Relaxed structures: C2/m As2Te3(100) on I4/mmm Ba2ZrO4(001)

2 cells of As2Te3(100) on 5 of Ba2ZrO4(001), with [010] along [010]; the film is strained by +4.3% and +4.0% in the plane and −1.7% along its normal. The learned potential PET-MAD placed the film on the substrate, for up to three pairs of terminations. DFT then relaxed up to 6 Å on each side of the interface, with the rest of the substrate held and the rest of the film rigid, and the same atoms of each slab alone.

The interface (32 As, 30 Ba, 60 O, 48 Te and 15 Zr atoms), relaxed in r2SCAN+rVV10:
185
Lattice="4.1816 0 0 0 20.9081 0 0 0 61.44" pbc="T T F"
O 4.17 0.004 6.771
O 4.17 4.186 6.771
O 4.17 8.367 6.771
O 4.17 12.549 6.771
O 4.17 16.731 6.771
Ba 2.094 2.093 6.89
Ba 2.094 6.275 6.89
Ba 2.094 10.457 6.89
Ba 2.094 14.638 6.89
Ba 2.094 18.82 6.89
Zr 4.179 0.002 8.836
O 4.175 2.093 8.841
O 2.086 4.179 8.839
Zr 4.179 4.184 8.836
O 4.175 6.275 8.841
O 2.086 8.36 8.839
Zr 4.179 8.366 8.836
O 4.175 10.457 8.841
O 2.086 12.542 8.839
Zr 4.179 12.547 8.836
O 4.175 14.638 8.841
O 2.086 16.724 8.839
Zr 4.179 16.729 8.836
O 4.175 18.82 8.841
O 2.086 20.905 8.839
Ba 2.088 2.091 10.844
Ba 2.088 6.273 10.844
Ba 2.088 10.454 10.844
Ba 2.088 14.636 10.844
Ba 2.088 18.818 10.844
O 4.176 0.008 10.986
O 4.176 4.19 10.986
O 4.176 8.371 10.986
O 4.176 12.553 10.986
O 4.176 16.735 10.986
O 2.091 2.091 13.449
O 2.091 6.272 13.449
O 2.091 10.454 13.449
O 2.091 14.636 13.449
O 2.091 18.817 13.449
Ba 0 0 13.585
Ba 0 4.182 13.585
Ba 0 8.363 13.585
Ba 0 12.545 13.585
Ba 0 16.726 13.585
O 2.091 0 15.568
O 0 2.091 15.568
Zr 2.091 2.091 15.568
O 2.091 4.182 15.568
O 0 6.272 15.568
Zr 2.091 6.272 15.568
O 2.091 8.363 15.568
O 0 10.454 15.568
Zr 2.091 10.454 15.568
O 2.091 12.545 15.568
O 0 14.636 15.568
Zr 2.091 14.636 15.568
O 2.091 16.726 15.568
O 0 18.817 15.568
Zr 2.091 18.817 15.568
Ba 0 0 17.55
Ba 0 4.182 17.55
Ba 0 8.363 17.55
Ba 0 12.545 17.55
Ba 0 16.726 17.55
O 2.091 2.091 17.686
O 2.091 6.272 17.686
O 2.091 10.454 17.686
O 2.091 14.636 17.686
O 2.091 18.817 17.686
O 4.165 4.206 20.131
O 4.178 8.347 20.128
O 0.025 12.657 20.142
O 4.164 20.781 20.172
Ba 2.054 2.119 20.296
Ba 2.063 6.291 20.276
Ba 2.078 10.457 20.286
Ba 2.107 14.617 20.337
O 0.073 16.762 20.289
Ba 2.092 18.844 20.348
O 4.146 2.102 22.177
O 4.173 10.47 22.166
O 2.058 0.013 22.287
Zr 4.136 0.047 22.303
O 2.056 4.202 22.266
Zr 4.136 4.195 22.269
O 4.142 6.289 22.317
O 2.07 8.369 22.263
Zr 4.148 8.395 22.267
Zr 0.004 12.532 22.285
O 2.102 12.55 22.272
Zr 0.043 16.729 22.342
O 0.018 14.648 22.366
O 2.153 16.739 22.446
O 4.181 18.814 22.484
Ba 1.952 6.317 24.203
O 0.008 4.078 24.312
O 0.035 8.512 24.311
O 0.051 12.481 24.334
O 4.168 0.106 24.363
Ba 2.041 2.227 24.363
Ba 2.051 10.411 24.351
Ba 2.078 14.402 24.371
Ba 1.935 19.132 24.378
O 0.368 16.515 24.595
Te 3.688 16.954 26.43
Te 3.787 6.126 27.132
Te 1.629 12.956 27.953
As 1.255 18.028 28.095
As 1.654 7.604 28.195
Te 1.668 2.973 28.291
As 3.494 14.712 29.065
Te 3.733 9.818 29.418
Te 3.586 20.617 29.404
As 3.703 4.477 29.539
Te 1.579 16.458 30.129
As 1.62 11.706 30.364
Te 1.637 6.394 30.52
As 1.729 1.422 30.582
Te 3.671 13.398 31.386
As 3.676 19.228 31.618
Te 3.595 2.995 31.828
As 3.767 8.63 31.773
Te 1.647 10.002 32.946
Te 1.647 20.457 32.946
Te 1.635 5.626 33.917
Te 1.635 16.081 33.917
As 3.728 6.92 35.119
As 3.728 17.375 35.119
Te 3.717 2.159 35.287
Te 3.717 12.613 35.287
As 1.631 3.795 36.387
As 1.631 14.249 36.387
Te 1.631 9.327 36.604
Te 1.631 19.781 36.604
Te 3.727 5.68 37.431
Te 3.727 16.134 37.431
As 3.72 0.767 37.657
As 3.72 11.222 37.657
Te 1.629 2.411 38.757
Te 1.629 12.865 38.757
As 1.645 8.097 38.914
As 1.645 18.551 38.914
Te 3.738 9.385 40.122
Te 3.738 19.839 40.122
Te 3.726 5.009 41.093
Te 3.726 15.463 41.093
As 1.638 6.303 42.296
As 1.638 16.757 42.296
Te 1.627 1.542 42.463
Te 1.627 11.996 42.463
As 3.721 3.178 43.564
As 3.721 13.632 43.564
Te 3.722 8.71 43.78
Te 3.722 19.164 43.78
Te 1.636 5.062 44.607
Te 1.636 15.516 44.607
As 1.63 0.15 44.833
As 1.63 10.604 44.833
Te 3.72 1.794 45.933
Te 3.72 12.248 45.933
As 3.735 7.479 46.091
As 3.735 17.933 46.091
Te 1.647 8.768 47.298
Te 1.647 19.222 47.298
Te 1.635 4.392 48.269
Te 1.635 14.846 48.269
As 3.728 5.686 49.472
As 3.728 16.14 49.472
Te 3.727 0.94 49.573
Te 3.727 11.394 49.573
As 1.635 2.571 50.717
As 1.635 13.024 50.717
Te 1.637 8.137 50.944
Te 1.637 18.591 50.944
Te 3.73 4.397 51.761
Te 3.73 14.851 51.761
As 3.718 10.028 51.942
As 3.718 20.482 51.942
Te 1.634 1.167 53.087
Te 1.634 11.621 53.087
As 1.638 7.01 53.296
As 1.638 17.464 53.296
Te 3.725 8.317 54.473
Te 3.725 18.771 54.473

The strained slab of C2/m As2Te3(100) alone (32 As and 48 Te atoms), relaxed in r2SCAN+rVV10:
80
Lattice="4.1816 0 0 0 20.9081 0 0 0 40.96" pbc="T T F"
Te 3.687 6.176 6.648
Te 3.687 16.629 6.646
As 1.595 7.524 7.809
As 1.595 17.977 7.809
Te 1.595 2.934 8.029
Te 1.595 13.389 8.03
As 3.685 4.501 9.167
As 3.685 14.957 9.167
Te 3.688 10.147 9.277
Te 3.688 20.601 9.276
Te 1.596 6.397 10.155
Te 1.596 16.852 10.156
As 1.594 1.48 10.38
As 1.594 11.935 10.38
Te 3.686 3.08 11.509
As 3.689 8.803 11.527
Te 3.686 13.536 11.509
As 3.689 19.258 11.526
Te 1.598 10.067 12.814
Te 1.598 20.521 12.814
Te 1.586 5.691 13.785
Te 1.586 16.145 13.785
As 3.679 6.985 14.987
As 3.679 17.439 14.987
Te 3.668 2.224 15.155
Te 3.668 12.678 15.155
As 1.581 3.86 16.255
As 1.581 14.314 16.255
Te 1.582 9.392 16.472
Te 1.582 19.846 16.472
Te 3.677 5.744 17.299
Te 3.677 16.198 17.299
As 3.671 0.832 17.525
As 3.671 11.286 17.525
Te 1.579 2.476 18.625
Te 1.579 12.93 18.625
As 1.595 8.161 18.782
As 1.595 18.615 18.782
Te 3.689 9.45 19.99
Te 3.689 19.904 19.99
Te 3.677 5.074 20.961
Te 3.677 15.528 20.961
As 1.588 6.368 22.164
As 1.588 16.822 22.164
Te 1.577 1.607 22.331
Te 1.577 12.061 22.331
As 3.672 3.243 23.432
As 3.672 13.697 23.432
Te 3.673 8.774 23.648
Te 3.673 19.229 23.648
Te 1.586 5.127 24.475
Te 1.586 15.581 24.475
As 1.58 0.215 24.701
As 1.58 10.669 24.701
Te 3.67 1.859 25.801
Te 3.67 12.313 25.801
As 3.686 7.544 25.959
As 3.686 17.998 25.959
Te 1.598 8.832 27.166
Te 1.598 19.287 27.166
Te 1.586 4.456 28.137
Te 1.586 14.911 28.137
As 3.679 5.75 29.34
As 3.679 16.204 29.34
Te 3.678 1.004 29.441
Te 3.678 11.459 29.441
As 1.586 2.635 30.585
As 1.586 13.089 30.585
Te 1.587 8.202 30.812
Te 1.587 18.656 30.812
Te 3.68 4.462 31.629
Te 3.68 14.916 31.629
As 3.669 10.092 31.81
As 3.669 20.547 31.81
Te 1.584 1.232 32.955
Te 1.584 11.686 32.955
As 1.588 7.075 33.164
As 1.588 17.529 33.164
Te 3.676 8.382 34.341
Te 3.676 18.836 34.341
